Relaxed structures from a DFT study of interstitial O at the coincidence interface of RuAl(110) with Si-terminated 3C-SiC(111)

They can include metastable forms and reference structures, such as a clean host or a free molecule. Learned potentials proposed many of the starting structures, and made any amorphous part.

A slab (Al78C80Ru78Si80, net moment 10.9 μB), relaxed in r2SCAN with the first 66 atoms held:
316
Lattice="-8.9482 8.4365 0 -5.9655 -12.6547 0 0 0 33.66" pbc="T T F"
Si -3.815 -3.89 14.043
Si -0.074 -0.059 14.044
Si -10.504 2.497 14.022
Si -5.266 -9.76 14.102
Si -7.515 -7.658 14.121
Si -4.512 -6.818 14.068
Si -9.772 -5.571 14.098
Si -6.78 -4.674 14.054
Si -11.979 -3.455 14.092
Si -9.026 -2.583 14.074
Si -6.049 -1.75 14.074
Si -3.044 -0.958 14.117
Si -11.249 -0.465 14.066
Si -8.294 0.38 14.081
Si -5.274 1.254 14.079
Si -2.323 2.077 14.072
Si -7.533 3.328 14.097
Si -4.564 4.195 14.066
Si -9.776 5.386 14.07
Si -6.815 6.277 14.053
C -4.012 -8.504 14.644
C -8.513 -4.281 14.636
C -10.742 -2.168 14.622
C -6.299 4.602 14.642
C -7.003 -9.369 14.675
C -9.242 -7.257 14.709
C -3.278 -5.556 14.661
C -11.516 -5.171 14.701
C -5.529 -3.414 14.696
C -2.553 -2.675 14.686
C -7.768 -1.312 14.749
C -4.812 -0.457 14.726
C -10.011 0.809 14.672
C -7.011 1.589 14.706
C -4.04 2.533 14.726
C -9.258 3.713 14.658
C -8.579 6.693 14.696
C -6.235 -6.356 14.803
C -13.73 -3.068 14.751
C -1.851 0.372 14.762
Ru -6.372 -0.106 16.366
Ru -6.388 -4.475 16.504
Ru -9.369 -4.341 16.546
Ru -3.488 -0.151 16.487
Ru -0.463 -0.214 16.475
Ru -9.481 -8.559 16.567
Ru -6.478 -8.618 16.611
Ru -12.351 -4.352 16.628
Ru -3.326 -4.41 16.563
Ru -9.439 -0.077 16.608
Al -11.008 1.851 16.601
Al -7.975 -6.51 16.725
Al -10.937 -6.439 16.668
Al -4.968 -2.362 16.663
Al -13.923 -2.303 16.742
Al -2.024 -2.256 16.685
Al -10.909 -2.214 16.676
Al -7.884 -2.237 16.699
Ru -12.575 -0.149 16.739
Al -7.847 1.945 16.654
Al -4.851 2.02 16.721
Ru -6.439 4.141 16.685
Al -7.944 6.161 16.658
Al -7.885 -10.7 16.758
Al -4.991 -6.472 16.762
Ru -9.382 3.953 16.754
Si -5.329 -9.727 6.526
Si -7.567 -7.613 6.531
Si -4.59 -6.774 6.524
Si -9.805 -5.502 6.537
Si -6.819 -4.665 6.533
Si -3.835 -3.814 6.519
Si -12.039 -3.397 6.528
Si -9.053 -2.554 6.531
Si -6.067 -1.708 6.526
Si -3.09 -0.864 6.527
Si -11.295 -0.448 6.527
Si -0.108 -0.024 6.531
Si -8.306 0.399 6.522
Si -5.319 1.246 6.531
Si -2.341 2.084 6.533
Si -10.546 2.507 6.515
Si -7.561 3.352 6.522
Si -4.575 4.196 6.533
Si -9.802 5.463 6.524
Si -6.82 6.309 6.533
C -7.06 -9.307 7.135
C -4.079 -8.467 7.129
C -9.298 -7.195 7.142
C -6.318 -6.358 7.141
C -3.333 -5.514 7.115
C -11.537 -5.087 7.141
C -8.551 -4.247 7.141
C -5.567 -3.403 7.131
C -13.773 -2.982 7.132
C -2.586 -2.558 7.132
C -10.787 -2.14 7.134
C -7.801 -1.294 7.132
C -4.82 -0.448 7.138
C -1.839 0.392 7.141
C -10.041 0.813 7.122
C -7.055 1.658 7.128
C -4.071 2.504 7.144
C -9.296 3.766 7.123
C -6.312 4.612 7.129
C -8.553 6.718 7.138
Si -7.053 -9.312 9.039
Si -4.071 -8.475 9.032
Si -9.292 -7.203 9.043
Si -6.309 -6.366 9.041
Si -3.326 -5.522 9.019
Si -11.531 -5.093 9.043
Si -8.544 -4.253 9.044
Si -5.56 -3.409 9.032
Si -13.767 -2.985 9.036
Si -2.581 -2.566 9.032
Si -10.78 -2.145 9.038
Si -7.794 -1.298 9.034
Si -4.815 -0.453 9.04
Si -1.834 0.388 9.043
Si -10.035 0.807 9.025
Si -7.05 1.654 9.03
Si -4.066 2.499 9.046
Si -9.291 3.758 9.025
Si -6.308 4.605 9.032
Si -8.549 6.711 9.04
C -5.057 -5.105 9.644
C -2.078 -4.262 9.64
C -9.527 -0.885 9.646
C -11.771 1.223 9.64
C -8.784 2.065 9.645
C -6.552 -11.006 9.658
C -8.781 -8.894 9.668
C -5.802 -8.06 9.664
C -11.029 -6.786 9.657
C -8.042 -5.947 9.667
C -13.269 -4.679 9.655
C -10.277 -3.837 9.668
C -7.29 -2.992 9.657
C -4.313 -2.146 9.658
C -12.514 -1.732 9.653
C -1.337 -1.307 9.663
C -6.545 -0.037 9.661
C -3.565 0.802 9.669
C -5.802 2.913 9.653
C -8.043 5.014 9.652
Si -5.049 -5.113 11.535
Si -13.263 -4.682 11.547
Si -2.074 -4.269 11.534
Si -9.525 -0.886 11.543
Si -11.763 1.21 11.536
Si -8.776 2.057 11.542
Si -5.797 2.917 11.549
Si -6.544 -11.003 11.553
Si -8.778 -8.89 11.568
Si -5.791 -8.068 11.566
Si -11.029 -6.793 11.553
Si -8.034 -5.955 11.564
Si -10.273 -3.842 11.569
Si -7.286 -2.995 11.552
Si -4.311 -2.156 11.554
Si -12.502 -1.737 11.555
Si -1.334 -1.319 11.56
Si -6.544 -0.034 11.56
Si -3.561 0.801 11.566
Si -8.043 5.003 11.55
C -3.81 -3.85 12.15
C -10.515 2.471 12.138
C -5.283 -9.77 12.183
C -7.514 -7.634 12.202
C -4.548 -6.798 12.168
C -9.774 -5.542 12.188
C -6.776 -4.695 12.164
C -12.015 -3.436 12.18
C -9.008 -2.576 12.172
C -6.039 -1.73 12.18
C -3.069 -0.898 12.206
C -11.252 -0.473 12.15
C -0.093 -0.045 12.167
C -8.276 0.367 12.173
C -5.287 1.23 12.183
C -2.312 2.06 12.182
C -7.527 3.308 12.175
C -4.55 4.178 12.161
C -9.775 5.423 12.164
C -6.809 6.279 12.16
Ru -6.447 -10.723 18.744
Al -7.958 -8.584 18.705
Ru -12.399 -6.479 18.74
Ru -3.46 -6.507 18.74
Ru -9.441 -6.445 18.728
Al -13.895 -4.378 18.742
Al -7.913 -4.36 18.678
Al -4.936 -4.379 18.679
Ru -9.408 -2.263 18.696
Ru -6.423 -2.258 18.671
Ru -12.41 -2.236 18.726
Ru -3.475 -2.238 18.698
Al -10.871 -0.157 18.745
Al -4.963 -0.155 18.696
Al -1.944 -0.174 18.729
Al -7.914 -0.148 18.703
Ru -3.438 1.926 18.742
Ru -9.437 1.999 18.666
Ru -6.419 1.952 18.695
Al -4.9 4.068 18.748
Ru -9.423 6.147 18.677
Al -5.022 -8.595 18.825
Ru -6.464 -6.478 18.766
Al -10.941 -4.347 18.76
Al -10.989 4.077 18.791
Al -7.886 4.071 18.831
Ru -9.411 -8.591 20.84
Al -10.913 -6.476 20.849
Ru -9.416 -4.359 20.834
Ru -6.44 -4.363 20.813
Ru -3.486 -4.371 20.842
Al -13.901 -2.261 20.849
Al -10.908 -2.255 20.83
Al -7.924 -2.255 20.816
Al -4.957 -2.256 20.826
Al -1.97 -2.268 20.822
Ru -3.46 -0.162 20.834
Ru -0.471 -0.167 20.834
Ru -9.411 -0.141 20.825
Ru -6.44 -0.15 20.814
Al -10.908 1.96 20.831
Al -7.936 1.962 20.814
Al -4.945 1.951 20.841
Ru -9.433 4.065 20.849
Al -7.932 6.164 20.833
Al -7.93 -10.718 20.86
Ru -6.474 -8.596 20.869
Al -7.951 -6.47 20.854
Al -4.955 -6.488 20.856
Ru -12.412 -4.374 20.852
Ru -12.402 -0.149 20.855
Ru -6.417 4.059 20.859
Al -10.909 -4.368 22.946
Al -7.928 -4.368 22.94
Al -4.963 -4.373 22.948
Ru -9.42 -2.259 22.947
Ru -6.444 -2.259 22.948
Ru -3.462 -2.265 22.948
Al -10.908 -0.151 22.942
Al -4.953 -0.154 22.939
Al -1.969 -0.157 22.944
Al -7.929 -0.15 22.937
Al -10.922 4.063 22.945
Al -7.931 4.065 22.944
Ru -6.44 -10.702 22.965
Al -7.944 -8.591 22.972
Al -4.954 -8.589 22.952
Ru -12.408 -6.479 22.959
Ru -9.426 -6.476 22.964
Ru -6.447 -6.481 22.961
Ru -3.457 -6.48 22.958
Al -13.903 -4.374 22.952
Ru -12.404 -2.261 22.954
Ru -9.421 1.958 22.95
Ru -6.442 1.956 22.951
Ru -3.461 1.953 22.961
Al -4.939 4.067 22.957
Ru -9.427 6.17 22.951
Ru -12.405 -4.37 25.043
Ru -9.421 -4.37 25.044
Ru -6.444 -4.37 25.046
Ru -3.459 -4.371 25.041
Ru -12.406 -0.152 25.044
Ru -9.423 -0.154 25.039
Ru -6.442 -0.154 25.041
Ru -3.462 -0.155 25.043
Ru -0.479 -0.154 25.046
Ru -9.424 4.065 25.043
Ru -6.443 4.066 25.045
Al -7.935 -10.699 25.064
Ru -9.428 -8.59 25.058
Ru -6.441 -8.591 25.054
Al -10.916 -6.48 25.065
Al -7.934 -6.481 25.066
Al -4.953 -6.48 25.06
Al -13.897 -2.263 25.062
Al -10.912 -2.262 25.056
Al -7.932 -2.262 25.054
Al -4.952 -2.264 25.053
Al -1.97 -2.262 25.055
Al -10.913 1.956 25.057
Al -7.932 1.955 25.055
Al -4.953 1.955 25.059
Al -7.935 6.176 25.059
Al -7.933 -8.589 27.139
Al -4.947 -8.589 27.133
Al -13.898 -4.37 27.128
Al -10.915 -4.373 27.128
Al -7.934 -4.373 27.132
Al -4.949 -4.372 27.128
Al -10.913 -0.154 27.126
Al -7.934 -0.155 27.125
Al -4.953 -0.153 27.128
Al -1.97 -0.152 27.129
Ru -9.424 1.957 27.149
Al -10.917 4.066 27.125
Al -7.935 4.066 27.128
Al -4.956 4.064 27.136
Ru -6.441 -10.697 27.158
Ru -12.411 -6.481 27.155
Ru -9.427 -6.481 27.16
Ru -6.44 -6.479 27.159
Ru -3.456 -6.482 27.151
Ru -12.404 -2.263 27.153
Ru -9.423 -2.264 27.152
Ru -6.442 -2.264 27.152
Ru -3.462 -2.262 27.151
Ru -6.445 1.952 27.153
Ru -3.461 1.955 27.158
Ru -9.427 6.176 27.151

A slab (Al78C80ORu78Si80, net moment 20.1 μB), relaxed in r2SCAN with the first 66 atoms held:
317
Lattice="-8.9482 8.4365 0 -5.9655 -12.6547 0 0 0 33.66" pbc="T T F"
Si -3.815 -3.89 14.043
Si -0.074 -0.059 14.044
Si -10.504 2.497 14.022
Si -5.266 -9.76 14.102
Si -7.515 -7.658 14.121
Si -4.512 -6.818 14.068
Si -9.772 -5.571 14.098
Si -6.78 -4.674 14.054
Si -11.979 -3.455 14.092
Si -9.026 -2.583 14.074
Si -6.049 -1.75 14.074
Si -3.044 -0.958 14.117
Si -11.249 -0.465 14.066
Si -8.294 0.38 14.081
Si -5.274 1.254 14.079
Si -2.323 2.077 14.072
Si -7.533 3.328 14.097
Si -4.564 4.195 14.066
Si -9.776 5.386 14.07
Si -6.815 6.277 14.053
C -4.012 -8.504 14.644
C -8.513 -4.281 14.636
C -10.742 -2.168 14.622
C -6.299 4.602 14.642
C -7.003 -9.369 14.675
C -9.242 -7.257 14.709
C -3.278 -5.556 14.661
C -11.516 -5.171 14.701
C -5.529 -3.414 14.696
C -2.553 -2.675 14.686
C -7.768 -1.312 14.749
C -4.812 -0.457 14.726
C -10.011 0.809 14.672
C -7.011 1.589 14.706
C -4.04 2.533 14.726
C -9.258 3.713 14.658
C -8.579 6.693 14.696
C -6.235 -6.356 14.803
C -13.73 -3.068 14.751
C -1.851 0.372 14.762
Ru -6.372 -0.106 16.366
Ru -6.388 -4.475 16.504
Ru -9.369 -4.341 16.546
Ru -3.488 -0.151 16.487
Ru -0.463 -0.214 16.475
Ru -9.481 -8.559 16.567
Ru -6.478 -8.618 16.611
Ru -12.351 -4.352 16.628
Ru -3.326 -4.41 16.563
Ru -9.439 -0.077 16.608
Al -11.008 1.851 16.601
Al -7.975 -6.51 16.725
Al -10.937 -6.439 16.668
Al -4.968 -2.362 16.663
Al -13.923 -2.303 16.742
Al -2.024 -2.256 16.685
Al -10.909 -2.214 16.676
Al -7.884 -2.237 16.699
Ru -12.575 -0.149 16.739
Al -7.847 1.945 16.654
Al -4.851 2.02 16.721
Ru -6.439 4.141 16.685
Al -7.944 6.161 16.658
Al -7.885 -10.7 16.758
Al -4.991 -6.472 16.762
Ru -9.382 3.953 16.754
O -8.93 -1.047 5.334
Si -5.351 -9.691 6.506
Si -7.569 -7.603 6.502
Si -4.596 -6.76 6.507
Si -9.778 -5.48 6.465
Si -6.793 -4.635 6.481
Si -3.821 -3.823 6.514
Si -8.99 -2.306 6.541
Si -3.08 -0.872 6.523
Si -11.344 -0.413 6.492
Si -0.125 -0.042 6.509
Si -8.393 0.143 6.535
Si -5.317 1.215 6.476
Si -2.352 2.085 6.506
Si -10.537 2.488 6.503
Si -7.583 3.313 6.459
Si -4.582 4.196 6.496
Si -9.804 5.446 6.506
Si -6.842 6.271 6.499
Si -6.051 -1.708 6.612
Si -12.028 -3.388 6.847
C -8.558 -4.133 6.985
C -7.119 1.556 6.97
C -7.076 -9.302 7.128
C -4.111 -8.455 7.142
C -9.303 -7.173 7.111
C -6.33 -6.337 7.12
C -3.323 -5.524 7.115
C -11.535 -5.098 7.079
C -5.543 -3.413 7.15
C -13.772 -2.974 7.082
C -2.576 -2.564 7.134
C -10.785 -2.111 7.109
C -1.834 0.397 7.135
C -10.051 0.785 7.124
C -4.087 2.501 7.118
C -9.294 3.752 7.112
C -6.326 4.582 7.104
C -8.554 6.713 7.128
C -4.794 -0.445 7.158
C -7.703 -1.319 7.39
Si -7.062 -9.302 9.028
Si -4.085 -8.463 9.035
Si -9.294 -7.196 9.014
Si -6.312 -6.355 9.021
Si -3.323 -5.525 9.016
Si -11.529 -5.102 9.05
Si -8.538 -4.215 8.99
Si -5.548 -3.416 9.047
Si -2.578 -2.57 9.031
Si -1.835 0.388 9.035
Si -10.04 0.803 9.026
Si -7.07 1.616 8.972
Si -4.072 2.497 9.02
Si -9.291 3.75 9.013
Si -6.321 4.591 9.006
Si -8.554 6.704 9.032
Si -13.773 -2.979 9.054
Si -10.774 -2.127 9.071
Si -4.802 -0.449 9.055
Si -7.752 -1.307 9.181
C -6.552 -11 9.643
C -8.791 -8.888 9.647
C -11.035 -6.794 9.629
C -8.052 -5.923 9.619
C -5.053 -5.112 9.644
C -13.269 -4.68 9.639
C -2.074 -4.266 9.636
C -10.275 -3.834 9.642
C -12.516 -1.726 9.649
C -11.773 1.219 9.639
C -8.783 2.055 9.625
C -5.82 2.893 9.604
C -8.045 5.01 9.64
C -5.814 -8.051 9.658
C -7.275 -3.019 9.701
C -4.306 -2.147 9.663
C -1.334 -1.305 9.657
C -9.525 -0.883 9.677
C -6.52 -0.02 9.706
C -3.556 0.812 9.667
Si -11.032 -6.795 11.543
Si -8.038 -5.947 11.545
Si -5.047 -5.118 11.537
Si -13.263 -4.684 11.548
Si -2.073 -4.27 11.532
Si -11.765 1.21 11.538
Si -8.773 2.054 11.534
Si -5.805 2.909 11.527
Si -8.044 5.001 11.544
Si -6.543 -11 11.553
Si -8.783 -8.887 11.555
Si -5.797 -8.063 11.563
Si -10.269 -3.844 11.567
Si -7.28 -3.014 11.577
Si -4.307 -2.156 11.558
Si -12.505 -1.733 11.562
Si -1.333 -1.319 11.558
Si -9.531 -0.885 11.567
Si -6.53 -0.021 11.585
Si -3.556 0.806 11.566
C -3.809 -3.852 12.147
C -10.512 2.469 12.131
C -4.557 4.174 12.14
C -6.809 6.278 12.15
C -5.285 -9.766 12.175
C -7.522 -7.629 12.185
C -4.548 -6.801 12.165
C -9.777 -5.545 12.173
C -6.774 -4.708 12.169
C -12.012 -3.436 12.168
C -9.008 -2.58 12.172
C -6.037 -1.731 12.182
C -3.066 -0.895 12.201
C -11.257 -0.473 12.154
C -0.091 -0.043 12.159
C -8.274 0.367 12.174
C -5.278 1.239 12.188
C -2.309 2.066 12.173
C -7.528 3.305 12.163
C -9.774 5.423 12.158
Ru -6.447 -10.723 18.744
Al -7.957 -8.584 18.705
Ru -12.399 -6.478 18.741
Ru -3.459 -6.506 18.74
Ru -9.441 -6.445 18.728
Al -13.895 -4.378 18.741
Al -7.914 -4.36 18.678
Al -4.936 -4.379 18.679
Ru -9.408 -2.261 18.696
Ru -6.423 -2.258 18.671
Ru -12.41 -2.236 18.726
Ru -3.475 -2.239 18.698
Al -10.872 -0.157 18.744
Al -4.962 -0.154 18.696
Al -1.944 -0.174 18.728
Al -7.914 -0.147 18.703
Ru -3.437 1.927 18.742
Ru -9.437 1.998 18.669
Ru -6.419 1.953 18.695
Al -4.901 4.068 18.748
Ru -9.422 6.147 18.678
Al -5.021 -8.595 18.825
Ru -6.464 -6.478 18.766
Al -10.94 -4.346 18.76
Al -10.988 4.078 18.791
Al -7.886 4.072 18.831
Ru -9.41 -8.59 20.84
Al -10.912 -6.475 20.849
Ru -9.415 -4.358 20.834
Ru -6.44 -4.362 20.813
Ru -3.485 -4.37 20.842
Al -13.9 -2.261 20.849
Al -10.907 -2.254 20.83
Al -7.923 -2.254 20.816
Al -4.957 -2.256 20.826
Al -1.97 -2.267 20.822
Ru -3.459 -0.161 20.834
Ru -0.471 -0.167 20.834
Ru -9.411 -0.141 20.825
Ru -6.439 -0.149 20.814
Al -10.908 1.961 20.832
Al -7.936 1.963 20.815
Al -4.944 1.951 20.841
Ru -9.432 4.066 20.849
Al -7.931 6.165 20.834
Al -7.93 -10.717 20.86
Ru -6.474 -8.595 20.869
Al -7.95 -6.469 20.854
Al -4.954 -6.487 20.856
Ru -12.411 -4.373 20.852
Ru -12.401 -0.148 20.855
Ru -6.416 4.06 20.859
Al -10.908 -4.367 22.946
Al -7.927 -4.367 22.94
Al -4.962 -4.372 22.948
Ru -9.419 -2.258 22.947
Ru -6.443 -2.259 22.948
Ru -3.461 -2.265 22.949
Al -10.907 -0.15 22.942
Al -4.952 -0.153 22.939
Al -1.968 -0.156 22.944
Al -7.928 -0.149 22.937
Al -10.921 4.064 22.945
Al -7.93 4.066 22.945
Ru -6.439 -10.702 22.966
Al -7.943 -8.591 22.972
Al -4.953 -8.588 22.952
Ru -12.407 -6.478 22.959
Ru -9.425 -6.475 22.964
Ru -6.446 -6.48 22.961
Ru -3.456 -6.479 22.958
Al -13.902 -4.373 22.953
Ru -12.404 -2.261 22.955
Ru -9.42 1.958 22.951
Ru -6.441 1.957 22.951
Ru -3.46 1.953 22.961
Al -4.938 4.068 22.958
Ru -9.427 6.171 22.951
Ru -12.404 -4.369 25.044
Ru -9.42 -4.369 25.044
Ru -6.443 -4.37 25.046
Ru -3.458 -4.37 25.042
Ru -12.405 -0.151 25.044
Ru -9.422 -0.153 25.039
Ru -6.441 -0.153 25.041
Ru -3.461 -0.154 25.043
Ru -0.478 -0.153 25.046
Ru -9.423 4.066 25.043
Ru -6.442 4.067 25.046
Al -7.934 -10.698 25.064
Ru -9.427 -8.589 25.058
Ru -6.44 -8.59 25.054
Al -10.915 -6.479 25.065
Al -7.933 -6.48 25.066
Al -4.952 -6.479 25.06
Al -13.896 -2.262 25.063
Al -10.911 -2.261 25.056
Al -7.931 -2.261 25.054
Al -4.951 -2.263 25.054
Al -1.969 -2.261 25.055
Al -10.912 1.957 25.057
Al -7.931 1.956 25.055
Al -4.952 1.956 25.06
Al -7.934 6.176 25.059
Al -7.932 -8.588 27.139
Al -4.946 -8.588 27.133
Al -13.897 -4.369 27.128
Al -10.914 -4.371 27.128
Al -7.933 -4.372 27.132
Al -4.948 -4.371 27.128
Al -10.912 -0.153 27.126
Al -7.933 -0.154 27.125
Al -4.952 -0.152 27.128
Al -1.969 -0.151 27.13
Ru -9.423 1.958 27.149
Al -10.916 4.068 27.126
Al -7.934 4.067 27.128
Al -4.954 4.065 27.136
Ru -6.439 -10.696 27.158
Ru -12.409 -6.48 27.155
Ru -9.426 -6.48 27.16
Ru -6.439 -6.478 27.159
Ru -3.455 -6.48 27.151
Ru -12.403 -2.262 27.153
Ru -9.421 -2.262 27.152
Ru -6.441 -2.262 27.152
Ru -3.461 -2.261 27.151
Ru -6.444 1.954 27.153
Ru -3.46 1.957 27.158
Ru -9.426 6.177 27.151
